Relaxed structures from a DFT study of N2 on S's site in free-standing monolayer 2H-WS2

They can include metastable forms and reference structures, such as a clean host or a free molecule. Learned potentials proposed many of the starting structures, and made any amorphous part.

A slab (N2S71W36, charge +2), relaxed in r2SCAN+rVV10:
109
Lattice="19.0199 0 0 -9.5099 16.4717 0 0 0 19" pbc="T T F"
S 9.503 1.827 7.838
S 12.661 1.822 7.837
S 15.824 1.809 7.841
S -1.58 4.609 7.841
S 11.078 4.581 7.831
S 14.251 4.584 7.826
S -3.172 7.342 7.836
S 9.495 7.329 7.848
S 12.667 7.332 7.831
S -4.756 10.073 7.838
S -3.163 12.81 7.846
S -1.58 15.552 7.847
S 0.033 1.812 7.892
S 3.167 1.838 7.9
S 6.342 1.831 7.855
S 1.589 4.538 7.928
S 4.742 4.582 7.884
S 7.912 4.583 7.851
S 0.016 7.322 7.875
S 3.173 7.302 7.895
S 6.332 7.324 7.873
S -1.573 10.066 7.852
S 1.6 10.057 7.876
S 4.761 10.062 7.884
S 7.918 10.072 7.873
S 11.082 10.073 7.851
S -6.339 12.809 7.854
S 0.013 12.804 7.857
S 3.185 12.803 7.876
S 6.357 12.818 7.895
S 9.498 12.819 7.884
S 1.591 15.547 7.852
S 4.762 15.542 7.875
S -7.933 15.556 7.9
S -4.751 15.555 7.856
S 7.958 15.572 7.928
W 9.514 0 9.409
W 12.676 0.002 9.418
W 4.784 2.747 9.441
W 7.931 2.748 9.411
W 11.084 2.75 9.398
W 14.236 2.752 9.396
W 17.354 2.792 9.406
W -0.002 5.497 9.442
W 6.341 5.492 9.435
W 9.505 5.495 9.407
W 12.667 5.498 9.39
W 15.829 5.513 9.395
W -1.588 8.238 9.418
W 1.59 8.232 9.448
W 4.758 8.232 9.449
W 7.924 8.237 9.43
W 11.088 8.238 9.407
W 14.255 8.243 9.397
W -3.167 10.978 9.408
W 0.006 10.978 9.426
W 3.176 10.977 9.444
W 6.345 10.981 9.449
W 9.51 10.979 9.434
W 12.681 10.975 9.41
W -7.911 13.7 9.44
W -4.745 13.72 9.416
W -1.577 13.722 9.413
W 1.591 13.723 9.426
W 4.761 13.724 9.448
W -6.315 16.457 9.445
W -3.159 16.467 9.416
W 6.333 16.47 9.443
W 0.058 0 9.505
W 1.614 2.696 9.505
W 3.168 5.478 9.473
W 7.935 13.735 9.472
N -0.374 2.047 10.623
S 3.268 1.811 11.018
S 6.375 1.821 10.987
S 9.515 1.832 10.971
S 12.658 1.841 10.967
S 15.781 1.846 10.978
S -1.633 4.629 10.978
S 1.567 4.556 11.038
S 4.777 4.571 11.016
S 7.937 4.573 10.982
S 11.092 4.58 10.962
S 14.241 4.59 10.957
S -3.19 7.335 10.967
S -0.011 7.33 11
S 3.173 7.321 11.02
S 6.35 7.318 11.004
S 9.516 7.318 10.98
S 12.674 7.321 10.962
S -4.754 10.061 10.97
S -1.59 10.067 10.981
S 1.583 10.069 11.004
S 4.759 10.064 11.013
S 7.933 10.059 11.004
S 11.103 10.057 10.981
S -6.314 12.786 10.986
S -3.16 12.803 10.976
S 0.001 12.811 10.985
S 3.167 12.812 11.004
S 6.342 12.809 11.02
S 9.525 12.794 11.016
S -7.859 15.481 11.017
S -4.724 15.538 10.993
S -1.573 15.552 10.976
S 1.582 15.56 10.982
S 4.742 15.562 11
S 7.934 15.582 11.038
N 0.535 1.521 11.174

A slab (N2S71W36, charge +2), relaxed in r2SCAN+rVV10:
109
Lattice="19.0199 0 0 -9.5099 16.4717 0 0 0 19" pbc="T T F"
S -0.011 1.838 7.621
S 3.183 1.849 7.608
S 6.346 1.837 7.64
S 9.514 1.836 7.647
S 1.593 4.57 7.635
S 4.762 4.585 7.645
S 7.932 4.581 7.649
S -1.582 10.063 7.648
S 1.591 10.062 7.647
S 4.76 10.065 7.649
S -6.342 12.807 7.643
S -3.169 12.808 7.64
S 0.003 12.811 7.643
S 3.178 12.811 7.647
S 9.507 12.804 7.648
S -7.935 15.539 7.609
S -4.759 15.56 7.635
S -1.58 15.56 7.638
S 1.59 15.558 7.645
S 7.936 15.554 7.632
S 12.688 1.836 7.658
S 15.866 1.846 7.677
S -1.589 4.556 7.681
S 11.098 4.58 7.656
S 14.266 4.578 7.658
S -3.169 7.314 7.661
S 0.004 7.316 7.653
S 3.178 7.317 7.651
S 6.345 7.323 7.651
S 9.511 7.323 7.652
S 12.68 7.321 7.658
S -4.756 10.063 7.65
S 7.928 10.064 7.651
S 11.095 10.062 7.651
S 6.35 12.809 7.651
S 4.763 15.559 7.652
W 3.142 0.022 9.177
W 6.342 0.003 9.199
W 9.512 0.003 9.207
W 1.601 2.733 9.165
W 7.926 2.749 9.21
W 11.095 2.748 9.218
W 4.753 2.752 9.202
W 14.267 2.756 9.227
W 0.014 5.481 9.221
W 3.17 5.484 9.214
W 6.345 5.492 9.213
W 9.512 5.495 9.218
W 12.682 5.492 9.224
W 15.842 5.486 9.229
W -4.755 8.237 9.221
W -1.578 8.237 9.217
W 1.593 8.231 9.213
W 4.761 8.236 9.216
W 7.928 8.237 9.217
W 11.093 8.235 9.219
W -6.34 10.982 9.213
W -3.171 10.981 9.21
W 0.004 10.981 9.209
W 3.175 10.981 9.211
W 6.344 10.979 9.216
W 9.513 10.979 9.215
W -4.755 13.726 9.2
W -1.586 13.73 9.203
W 1.588 13.726 9.207
W 4.765 13.724 9.212
W 7.932 13.735 9.215
W 11.089 13.73 9.205
W -9.491 16.466 9.162
W 3.173 16.469 9.214
W 6.358 16.469 9.219
W -1.574 2.738 9.256
N 0.047 1.845 10.451
S -4.777 15.573 10.749
S 3.155 1.832 10.755
S 6.337 1.828 10.765
S 9.507 1.83 10.776
S 12.674 1.827 10.78
S 15.817 1.794 10.792
S 1.587 4.541 10.771
S -1.565 4.619 10.793
S 4.76 4.574 10.774
S 7.926 4.575 10.779
S 11.091 4.576 10.784
S 14.26 4.579 10.801
S -3.168 7.329 10.782
S 0.011 7.322 10.779
S 3.176 7.316 10.778
S 6.343 7.32 10.781
S 9.509 7.323 10.785
S 12.679 7.326 10.786
S -4.754 10.072 10.779
S -1.58 10.071 10.775
S 1.589 10.066 10.774
S 4.757 10.067 10.779
S 7.928 10.067 10.782
S 11.097 10.068 10.781
S -6.338 12.82 10.767
S -3.171 12.818 10.768
S -0.001 12.815 10.77
S 3.174 12.812 10.773
S 6.348 12.812 10.778
S 9.514 12.812 10.776
S -7.935 15.579 10.753
S -1.589 15.559 10.767
S 1.584 15.554 10.774
S 4.761 15.551 10.777
S 7.958 15.579 10.77
N -0.588 2.177 11.392

A slab (N2S71W36, charge +2), relaxed in r2SCAN+rVV10:
109
Lattice="19.0199 0 0 -9.5099 16.4717 0 0 0 19" pbc="T T F"
S -0.003 1.828 7.437
S 3.142 1.85 7.427
S 6.337 1.83 7.389
S 9.508 1.832 7.378
S 12.679 1.837 7.375
S 15.846 1.86 7.353
S 1.589 4.541 7.427
S -1.604 4.572 7.372
S 4.75 4.572 7.398
S 7.923 4.577 7.381
S 11.093 4.578 7.378
S 14.259 4.583 7.383
S -3.173 7.319 7.389
S 0 7.303 7.399
S 3.169 7.317 7.389
S 6.341 7.317 7.381
S 9.51 7.32 7.38
S 12.678 7.322 7.382
S -4.756 10.064 7.384
S -1.586 10.06 7.383
S 1.585 10.06 7.379
S 4.757 10.062 7.378
S 7.927 10.061 7.378
S 11.096 10.062 7.382
S -6.343 12.808 7.389
S -3.174 12.812 7.383
S -0.001 12.81 7.377
S 3.175 12.812 7.373
S 6.346 12.806 7.375
S 9.514 12.801 7.383
S -7.936 15.541 7.372
S 7.95 15.537 7.353
S -4.77 15.564 7.399
S -1.589 15.558 7.379
S 1.588 15.559 7.372
S 4.774 15.567 7.378
W 9.513 0 8.939
W 12.685 0.006 8.934
W 15.888 0.021 8.929
W 7.927 2.749 8.946
W 11.094 2.748 8.941
W 14.261 2.749 8.945
W 17.398 2.761 8.914
W 9.51 5.49 8.944
W 12.674 5.493 8.946
W 4.76 8.235 8.946
W 7.926 8.235 8.944
W 11.093 8.234 8.946
W 14.261 8.235 8.949
W -3.171 10.98 8.946
W 0.002 10.979 8.942
W 3.172 10.982 8.94
W 6.343 10.977 8.941
W 9.51 10.973 8.946
W 12.678 10.977 8.949
W -1.585 13.728 8.942
W 1.59 13.728 8.936
W 4.763 13.726 8.934
W 7.927 13.72 8.945
W 9.506 16.43 8.914
W 3.151 0.016 8.963
W 6.34 0 8.951
W 1.557 2.729 9.032
W 4.767 2.743 8.967
W 0.005 5.465 8.963
W 3.175 5.5 8.967
W 6.342 5.491 8.951
W 15.842 5.49 8.956
W -1.588 8.234 8.952
W 1.586 8.235 8.951
W -4.758 13.723 8.952
W 11.091 13.718 8.956
S 3.215 1.826 10.547
S 6.359 1.825 10.518
S 9.513 1.828 10.506
S 12.676 1.827 10.503
S 15.863 1.835 10.494
S -1.592 4.555 10.506
S 1.605 4.615 10.547
S 4.768 4.582 10.526
S 7.93 4.576 10.512
S 11.091 4.574 10.509
S 14.251 4.577 10.511
S -3.174 7.325 10.513
S -0.003 7.315 10.515
S 3.176 7.338 10.519
S 6.344 7.323 10.512
S 9.509 7.319 10.51
S 12.676 7.321 10.512
S -4.755 10.065 10.512
S -1.582 10.069 10.509
S 1.587 10.071 10.508
S 4.756 10.069 10.506
S 7.923 10.062 10.509
S 11.094 10.061 10.512
S -6.338 12.804 10.513
S -3.166 12.811 10.509
S 0.005 12.813 10.502
S 3.175 12.817 10.5
S 6.336 12.808 10.503
S 9.505 12.797 10.511
S -7.945 15.56 10.506
S -4.761 15.555 10.515
S -1.579 15.555 10.508
S 1.593 15.557 10.5
S 4.777 15.568 10.489
S 7.936 15.565 10.494
N 0.379 2.049 10.642
N -0.048 1.802 11.647

A slab (N2S71W36, net moment 2 μB), relaxed in r2SCAN+rVV10:
109
Lattice="19.0199 0 0 -9.5099 16.4717 0 0 0 19" pbc="T T F"
S 0.001 1.83 7.472
S 3.177 1.834 7.531
S 15.844 1.834 7.53
S -1.591 4.579 7.53
S 1.593 4.579 7.53
S -7.925 15.548 7.531
S 7.926 15.548 7.53
S 6.341 1.832 7.566
S 9.51 1.832 7.573
S 12.68 1.832 7.565
S 4.758 4.576 7.563
S 7.926 4.576 7.575
S 11.095 4.576 7.574
S 14.263 4.577 7.562
S -3.172 7.32 7.565
S 0.001 7.324 7.556
S 3.173 7.32 7.566
S 6.342 7.321 7.575
S 9.511 7.32 7.578
S 12.679 7.321 7.574
S -4.756 10.065 7.573
S -1.586 10.066 7.569
S 1.587 10.066 7.569
S 4.757 10.065 7.573
S 7.926 10.065 7.575
S 11.095 10.065 7.575
S -6.341 12.809 7.566
S -3.17 12.81 7.569
S 0.001 12.811 7.571
S 3.171 12.81 7.569
S 6.343 12.809 7.566
S 9.511 12.808 7.563
S -4.752 15.555 7.556
S -1.584 15.557 7.569
S 1.585 15.557 7.569
S 4.753 15.555 7.556
W 0.001 0.026 9.062
W 3.158 0.007 9.101
W 6.335 0.002 9.126
W 9.511 0 9.133
W 12.686 0.002 9.126
W 15.863 0.007 9.1
W -1.561 2.732 9.062
W 1.562 2.732 9.062
W 4.743 2.743 9.119
W 7.922 2.745 9.135
W 11.099 2.745 9.134
W 14.278 2.743 9.118
W -3.161 5.48 9.118
W 0.001 5.476 9.101
W 3.163 5.48 9.119
W 6.337 5.488 9.134
W 9.511 5.489 9.139
W 12.684 5.488 9.134
W -4.752 8.233 9.134
W -1.584 8.23 9.126
W 1.585 8.23 9.126
W 4.754 8.232 9.135
W 7.925 8.236 9.139
W 11.096 8.236 9.139
W -6.341 10.984 9.135
W -3.17 10.98 9.133
W 0.001 10.979 9.132
W 3.171 10.98 9.133
W 6.342 10.984 9.135
W 9.511 10.984 9.134
W -7.929 13.738 9.119
W -4.759 13.729 9.126
W -1.586 13.727 9.132
W 1.587 13.727 9.132
W 4.76 13.729 9.126
W 7.93 13.738 9.119
N 0 1.83 10.274
S 3.123 1.832 10.661
S 6.325 1.83 10.689
S 9.511 1.83 10.696
S 12.696 1.83 10.689
S 15.898 1.832 10.661
S -1.563 4.533 10.661
S 1.563 4.533 10.661
S 4.742 4.567 10.687
S 7.921 4.573 10.699
S 11.1 4.573 10.699
S 14.279 4.567 10.687
S -3.162 7.307 10.689
S 0.001 7.299 10.679
S 3.163 7.307 10.689
S 6.337 7.318 10.699
S 9.511 7.32 10.702
S 12.685 7.318 10.699
S -4.754 10.066 10.697
S -1.584 10.059 10.693
S 1.585 10.06 10.693
S 4.755 10.066 10.697
S 7.926 10.071 10.699
S 11.095 10.071 10.699
S -6.347 12.824 10.689
S -3.174 12.815 10.693
S 0.001 12.811 10.694
S 3.176 12.815 10.693
S 6.349 12.825 10.689
S 9.51 12.826 10.687
S -7.95 15.596 10.661
S -4.773 15.567 10.679
S -1.59 15.559 10.693
S 1.591 15.559 10.693
S 4.775 15.567 10.679
S 7.951 15.597 10.661
N 0 1.83 11.528

A slab (N2S71W36), relaxed in r2SCAN+rVV10:
109
Lattice="19.0199 0 0 -9.5099 16.4717 0 0 0 19" pbc="T T F"
S 12.676 1.836 7.246
S 15.836 1.844 7.182
S 0.049 1.857 7.243
S 6.344 12.804 7.246
S 4.736 15.545 7.22
S 7.93 15.536 7.182
S 6.329 1.833 7.287
S 9.506 1.832 7.265
S 3.129 1.862 7.344
S 1.593 4.522 7.344
S -1.571 4.569 7.25
S 4.756 4.575 7.293
S 7.926 4.578 7.277
S 11.096 4.578 7.265
S 14.268 4.58 7.258
S -3.166 7.317 7.269
S 0.004 7.299 7.286
S 3.168 7.309 7.287
S 6.343 7.319 7.277
S 9.515 7.323 7.272
S 12.684 7.322 7.272
S -4.756 10.064 7.276
S -1.589 10.057 7.274
S 1.58 10.053 7.272
S 4.755 10.06 7.265
S 7.929 10.064 7.265
S 11.099 10.067 7.272
S -6.341 12.815 7.269
S -3.179 12.811 7.274
S -0.011 12.804 7.265
S 3.161 12.8 7.25
S 9.517 12.811 7.258
S -7.923 15.571 7.251
S -4.771 15.57 7.287
S -1.598 15.557 7.272
S 1.571 15.553 7.25
W 18.939 0.03 8.728
W 17.421 2.658 8.728
W 6.335 -0.001 8.844
W 12.679 -0.001 8.798
W 15.857 0.003 8.753
W 7.931 2.746 8.838
W 11.101 2.743 8.822
W 14.279 2.735 8.804
W 6.347 5.494 8.847
W 9.517 5.492 8.834
W 12.685 5.486 8.827
W 15.854 5.477 8.819
W -4.75 8.23 8.837
W -1.586 8.225 8.838
W 1.583 8.23 8.844
W 4.759 8.24 8.837
W 7.93 8.24 8.834
W 11.099 8.237 8.835
W -6.342 10.987 8.837
W -3.173 10.979 8.837
W -0.003 10.977 8.832
W 3.168 10.979 8.824
W 6.342 10.986 8.822
W 9.509 10.986 8.827
W -4.764 13.729 8.838
W -1.589 13.725 8.832
W 1.582 13.724 8.816
W 4.754 13.725 8.798
W 7.924 13.743 8.804
W 11.086 13.736 8.819
W -0.002 16.47 8.825
W 3.154 0.013 8.852
W 4.77 2.76 8.868
W 0.004 5.469 8.851
W 3.191 5.495 8.868
W 1.533 2.715 8.972
S 15.906 1.789 10.347
S -1.585 4.476 10.349
S -8.011 15.605 10.35
S 4.772 15.565 10.341
S 7.918 15.624 10.347
S 3.235 1.817 10.445
S 6.362 1.826 10.411
S 9.523 1.826 10.39
S 12.699 1.82 10.37
S 1.607 4.637 10.444
S 4.777 4.587 10.428
S 7.939 4.576 10.402
S 11.105 4.569 10.391
S 14.275 4.557 10.379
S -3.166 7.299 10.397
S -0.008 7.31 10.406
S 3.178 7.34 10.411
S 6.348 7.331 10.402
S 9.516 7.323 10.398
S 12.684 7.314 10.395
S -4.757 10.064 10.399
S -1.586 10.061 10.397
S 1.585 10.07 10.396
S 4.759 10.078 10.39
S 7.925 10.077 10.391
S 11.092 10.072 10.395
S -6.356 12.824 10.397
S -3.174 12.811 10.397
S 0.003 12.812 10.389
S 3.176 12.819 10.374
S 6.342 12.832 10.37
S 9.5 12.828 10.379
S -4.767 15.553 10.406
S -1.581 15.553 10.396
S 1.595 15.556 10.374
N 0.536 2.139 10.773
N 0.209 1.952 11.818

A slab (N2S71W36, charge +1, net moment 1 μB), relaxed in r2SCAN+rVV10:
109
Lattice="19.0199 0 0 -9.5099 16.4717 0 0 0 19" pbc="T T F"
S -0.01 1.836 7.623
S 3.181 1.837 7.635
S -7.925 15.543 7.636
S 6.345 1.834 7.664
S 9.512 1.832 7.675
S 12.681 1.831 7.683
S 15.867 1.847 7.711
S -1.591 4.552 7.711
S 1.587 4.58 7.657
S 4.757 4.581 7.671
S 7.927 4.578 7.675
S 11.098 4.577 7.681
S 14.27 4.572 7.69
S -3.17 7.319 7.684
S 0.002 7.319 7.678
S 3.174 7.317 7.678
S 6.342 7.322 7.678
S 9.51 7.321 7.679
S 12.679 7.317 7.681
S -4.756 10.063 7.675
S -1.583 10.064 7.675
S 1.589 10.063 7.676
S 4.759 10.064 7.679
S 7.925 10.064 7.678
S 11.093 10.063 7.676
S -6.341 12.805 7.665
S -3.168 12.808 7.667
S 0.004 12.809 7.672
S 3.174 12.809 7.676
S 6.345 12.81 7.678
S 9.507 12.807 7.671
S -4.75 15.554 7.655
S -1.581 15.556 7.667
S 1.588 15.556 7.675
S 4.758 15.556 7.678
S 7.922 15.553 7.657
W 0.011 0 9.185
W 3.162 0.004 9.203
W 6.338 0.001 9.224
W 9.51 0 9.235
W 1.59 2.736 9.185
W 4.754 2.745 9.224
W 7.924 2.746 9.235
W 11.092 2.746 9.243
W 0.008 5.485 9.242
W 3.166 5.481 9.237
W 6.34 5.49 9.239
W 9.51 5.491 9.243
W 12.681 5.49 9.249
W -4.757 8.237 9.243
W -1.582 8.236 9.242
W 1.589 8.233 9.24
W 4.757 8.232 9.242
W 7.926 8.235 9.243
W 11.095 8.236 9.243
W -6.341 10.982 9.236
W -3.17 10.981 9.235
W 0.002 10.98 9.237
W 3.173 10.979 9.24
W 6.344 10.981 9.243
W 9.511 10.981 9.239
W -7.925 13.728 9.224
W -4.757 13.727 9.225
W -1.585 13.726 9.231
W 1.587 13.725 9.237
W 4.76 13.724 9.24
W 7.931 13.735 9.238
W 3.171 16.469 9.242
W 6.348 16.467 9.242
W -1.554 2.727 9.289
W 14.258 2.743 9.254
W -3.172 5.498 9.254
N 0.108 1.768 10.394
S 3.15 1.826 10.771
S 6.333 1.827 10.792
S 9.504 1.828 10.801
S 12.668 1.824 10.809
S 15.819 1.806 10.809
S 1.578 4.538 10.793
S -1.579 4.614 10.809
S 4.754 4.567 10.797
S 7.923 4.573 10.803
S 11.092 4.575 10.808
S 14.263 4.577 10.819
S -3.17 7.334 10.809
S 0.007 7.321 10.804
S 3.17 7.311 10.803
S 6.341 7.318 10.806
S 9.51 7.321 10.807
S 12.679 7.324 10.808
S -4.756 10.072 10.801
S -1.584 10.07 10.801
S 1.587 10.065 10.802
S 4.757 10.065 10.805
S 7.928 10.067 10.806
S 11.096 10.069 10.803
S -6.341 12.819 10.792
S -3.174 12.816 10.793
S -0.001 12.812 10.798
S 3.172 12.81 10.802
S 6.348 12.816 10.803
S 9.517 12.816 10.797
S -7.931 15.576 10.771
S -4.767 15.564 10.779
S -1.591 15.557 10.793
S 1.582 15.554 10.801
S 4.758 15.55 10.804
S 7.954 15.581 10.793
N -0.515 2.128 11.377

A slab (N2S71W36, net moment 2 μB), relaxed in HSE06:
109
Lattice="18.9535 0 0 -9.4768 16.4142 0 0 0 19" pbc="T T F"
S 0.001 1.823 7.478
S 3.164 1.828 7.535
S 15.79 1.828 7.535
S -1.586 4.561 7.535
S 1.586 4.561 7.535
S -7.898 15.496 7.535
S 7.899 15.495 7.536
S 6.319 1.826 7.567
S 9.477 1.825 7.574
S 12.636 1.826 7.567
S 4.741 4.561 7.564
S 7.898 4.56 7.575
S 11.056 4.56 7.575
S 14.213 4.561 7.564
S -3.161 7.294 7.567
S 0 7.299 7.558
S 3.162 7.294 7.567
S 6.319 7.295 7.575
S 9.477 7.295 7.578
S 12.635 7.295 7.575
S -4.74 10.03 7.574
S -1.58 10.031 7.57
S 1.581 10.031 7.57
S 4.74 10.03 7.574
S 7.898 10.03 7.575
S 11.056 10.03 7.575
S -6.319 12.765 7.567
S -3.159 12.765 7.57
S 0 12.766 7.571
S 3.16 12.765 7.57
S 6.32 12.765 7.567
S 9.477 12.764 7.564
S -4.735 15.5 7.557
S -1.578 15.503 7.57
S 1.579 15.503 7.57
S 4.736 15.5 7.558
W 0.001 0.029 9.065
W 3.148 0.006 9.099
W 6.314 0.002 9.122
W 9.477 0 9.129
W 12.641 0.002 9.123
W 15.806 0.006 9.1
W -1.554 2.721 9.064
W 1.555 2.721 9.065
W 4.727 2.734 9.116
W 7.894 2.735 9.131
W 11.06 2.735 9.131
W 14.228 2.734 9.116
W -3.151 5.462 9.116
W 0 5.458 9.099
W 3.152 5.461 9.116
W 6.315 5.469 9.13
W 9.477 5.47 9.135
W 12.639 5.469 9.131
W -4.736 8.204 9.131
W -1.578 8.202 9.123
W 1.579 8.202 9.123
W 4.737 8.204 9.131
W 7.897 8.207 9.135
W 11.057 8.207 9.135
W -6.319 10.946 9.131
W -3.159 10.942 9.129
W 0 10.941 9.128
W 3.16 10.942 9.13
W 6.32 10.946 9.131
W 9.477 10.946 9.131
W -7.901 13.69 9.116
W -4.742 13.682 9.123
W -1.58 13.679 9.128
W 1.581 13.679 9.128
W 4.743 13.681 9.123
W 7.902 13.69 9.116
N 0 1.824 10.265
S 3.115 1.825 10.655
S 6.303 1.824 10.681
S 9.477 1.823 10.688
S 12.651 1.824 10.681
S 15.839 1.825 10.655
S -1.559 4.521 10.655
S 1.559 4.52 10.655
S 4.726 4.552 10.68
S 7.893 4.557 10.69
S 11.061 4.557 10.691
S 14.228 4.552 10.68
S -3.151 7.282 10.681
S 0 7.275 10.672
S 3.152 7.282 10.681
S 6.314 7.292 10.691
S 9.477 7.295 10.693
S 12.64 7.292 10.691
S -4.738 10.031 10.688
S -1.578 10.025 10.684
S 1.579 10.025 10.685
S 4.739 10.031 10.688
S 7.898 10.035 10.691
S 11.056 10.035 10.691
S -6.325 12.779 10.681
S -3.163 12.77 10.684
S 0 12.766 10.686
S 3.164 12.77 10.685
S 6.326 12.779 10.682
S 9.477 12.781 10.68
S -7.92 15.54 10.655
S -4.755 15.512 10.672
S -1.584 15.504 10.684
S 1.585 15.504 10.685
S 4.756 15.512 10.672
S 7.921 15.54 10.655
N -0.001 1.824 11.522

A slab (N2S71W36, charge +2), relaxed in HSE06:
109
Lattice="18.9535 0 0 -9.4768 16.4142 0 0 0 19" pbc="T T F"
S 6.319 1.833 7.596
S 9.482 1.829 7.597
S 12.647 1.83 7.617
S 3.162 1.852 7.582
S -1.594 4.522 7.634
S 14.216 4.55 7.614
S 1.601 4.555 7.582
S 4.746 4.56 7.596
S 7.902 4.56 7.591
S 11.06 4.559 7.598
S -3.16 7.29 7.591
S 0.001 7.277 7.593
S 3.166 7.293 7.586
S 6.323 7.294 7.584
S 9.479 7.292 7.584
S 12.635 7.289 7.588
S -4.737 10.029 7.578
S -1.577 10.029 7.579
S 1.583 10.029 7.581
S 4.741 10.031 7.581
S 7.899 10.029 7.58
S 11.057 10.027 7.578
S -6.315 12.764 7.581
S -3.156 12.771 7.579
S 0.004 12.772 7.583
S 3.164 12.773 7.589
S 6.318 12.77 7.591
S 9.475 12.768 7.588
S -7.903 15.501 7.594
S -4.743 15.514 7.594
S -1.577 15.511 7.589
S 1.588 15.511 7.598
S 4.748 15.515 7.614
S 7.9 15.516 7.621
S -0.01 1.847 7.655
S 15.819 1.847 7.663
W 1.616 2.764 9.131
W -4.741 8.211 9.144
W -1.578 8.209 9.143
W 1.585 8.205 9.143
W 4.745 8.209 9.143
W 7.901 8.207 9.142
W 11.056 8.208 9.143
W -6.317 10.94 9.137
W -3.158 10.944 9.137
W 0.002 10.943 9.138
W 3.162 10.942 9.141
W 6.32 10.94 9.142
W 9.479 10.939 9.14
W -7.891 13.67 9.148
W -4.736 13.678 9.141
W -1.579 13.681 9.142
W 1.581 13.68 9.148
W 3.139 0.006 9.151
W 6.319 0.007 9.151
W 9.478 0.004 9.154
W 12.638 0.002 9.17
W 15.795 0 9.191
W 4.742 2.741 9.163
W 7.9 2.741 9.155
W 11.055 2.74 9.163
W 14.208 2.744 9.194
W -1.576 2.76 9.247
W 0.005 5.453 9.164
W 3.168 5.478 9.157
W 6.324 5.475 9.151
W 9.478 5.474 9.151
W 12.634 5.476 9.161
W 15.785 5.485 9.172
W 4.741 13.677 9.156
W 7.896 13.668 9.158
W -9.46 16.399 9.186
N -0.112 1.446 10.594
S 3.142 1.829 10.707
S 6.324 1.824 10.715
S 9.473 1.825 10.717
S 12.617 1.823 10.734
S -1.595 4.639 10.743
S 1.593 4.563 10.713
S 4.751 4.571 10.715
S 7.901 4.565 10.713
S 11.051 4.567 10.719
S 14.203 4.581 10.739
S -3.163 7.323 10.711
S 0.007 7.3 10.705
S 3.166 7.308 10.707
S 6.323 7.302 10.706
S 9.478 7.301 10.706
S 12.633 7.307 10.709
S -4.737 10.036 10.698
S -1.577 10.035 10.698
S 1.58 10.032 10.699
S 4.741 10.031 10.701
S 7.901 10.029 10.701
S 11.059 10.03 10.7
S -6.307 12.756 10.701
S -3.157 12.767 10.699
S -0.001 12.764 10.701
S 3.156 12.76 10.707
S 6.315 12.751 10.711
S 9.483 12.751 10.708
S -7.868 15.468 10.725
S -4.741 15.505 10.701
S -1.581 15.5 10.707
S 1.574 15.497 10.716
S 4.73 15.489 10.732
S 7.887 15.459 10.737
S 15.763 1.813 10.763
N -0.379 2.173 11.422

A slab (N2S71W36, charge -1, net moment 1 μB), relaxed in r2SCAN+rVV10:
109
Lattice="19.0199 0 0 -9.5099 16.4717 0 0 0 19" pbc="T T F"
S -0.007 1.824 7.449
S 3.197 1.828 7.477
S 6.347 1.83 7.536
S 12.678 1.829 7.544
S 15.832 1.826 7.496
S -1.591 4.573 7.506
S 1.596 4.594 7.481
S 4.762 4.579 7.528
S 7.93 4.576 7.549
S 14.267 4.573 7.541
S -3.169 7.32 7.542
S -0.001 7.32 7.532
S 3.173 7.326 7.535
S 6.343 7.324 7.549
S -1.586 10.066 7.549
S 1.584 10.067 7.547
S -6.34 12.813 7.543
S -3.169 12.809 7.549
S 3.167 12.809 7.549
S 6.339 12.811 7.544
S 9.51 12.817 7.544
S 7.917 15.547 7.502
S -7.929 15.553 7.508
S -4.753 15.554 7.532
S -1.583 15.554 7.547
S 1.582 15.554 7.548
S 4.747 15.551 7.534
S 9.512 1.83 7.551
S 11.097 4.575 7.552
S 9.512 7.322 7.556
S 12.682 7.321 7.554
S -4.755 10.066 7.554
S 4.756 10.067 7.551
S 7.926 10.069 7.553
S 11.096 10.068 7.554
S -0.001 12.809 7.552
W 18.994 0.033 9.048
W 1.587 2.734 8.984
W 17.44 2.701 9.036
W 3.158 0.023 9.067
W 6.336 0.001 9.1
W 9.509 -0.001 9.112
W 12.682 -0.001 9.105
W 15.856 0.008 9.076
W 4.744 2.741 9.082
W 7.921 2.744 9.109
W 11.099 2.743 9.112
W 14.28 2.735 9.096
W -3.157 5.48 9.092
W 0.01 5.464 9.067
W 3.163 5.482 9.081
W 6.339 5.489 9.104
W 9.512 5.489 9.115
W 12.686 5.487 9.111
W -4.749 8.232 9.113
W -1.583 8.229 9.104
W 1.584 8.229 9.1
W 4.752 8.232 9.109
W 7.925 8.238 9.115
W 11.098 8.238 9.117
W -6.34 10.988 9.114
W -3.169 10.981 9.114
W 0 10.978 9.112
W 3.168 10.979 9.112
W 6.341 10.986 9.113
W 9.51 10.989 9.112
W -7.925 13.745 9.095
W -4.758 13.73 9.105
W -1.587 13.726 9.112
W 1.585 13.725 9.112
W 4.756 13.727 9.105
W 7.923 13.745 9.097
N -0.034 1.81 10.337
S 3.108 1.846 10.624
S 15.895 1.824 10.649
S -1.562 4.516 10.628
S 1.571 4.507 10.618
S 4.739 4.566 10.65
S 0.004 7.285 10.649
S -7.956 15.607 10.633
S -4.78 15.576 10.65
S 7.941 15.599 10.648
S 6.32 1.832 10.661
S 9.508 1.83 10.673
S 12.696 1.828 10.668
S 7.919 4.573 10.672
S 11.101 4.572 10.675
S 14.285 4.565 10.661
S -3.158 7.303 10.668
S 3.161 7.301 10.661
S 6.336 7.316 10.672
S 9.511 7.321 10.678
S 12.686 7.317 10.676
S -4.754 10.066 10.675
S -1.583 10.057 10.674
S 1.584 10.055 10.671
S 4.754 10.063 10.673
S 7.926 10.073 10.676
S 11.095 10.074 10.676
S -6.347 12.829 10.669
S -3.175 12.816 10.674
S -0.001 12.81 10.674
S 3.173 12.812 10.673
S 6.346 12.825 10.669
S 9.511 12.835 10.662
S -1.594 15.56 10.671
S 1.588 15.558 10.672
S 4.771 15.567 10.657
N -0.037 1.791 11.551
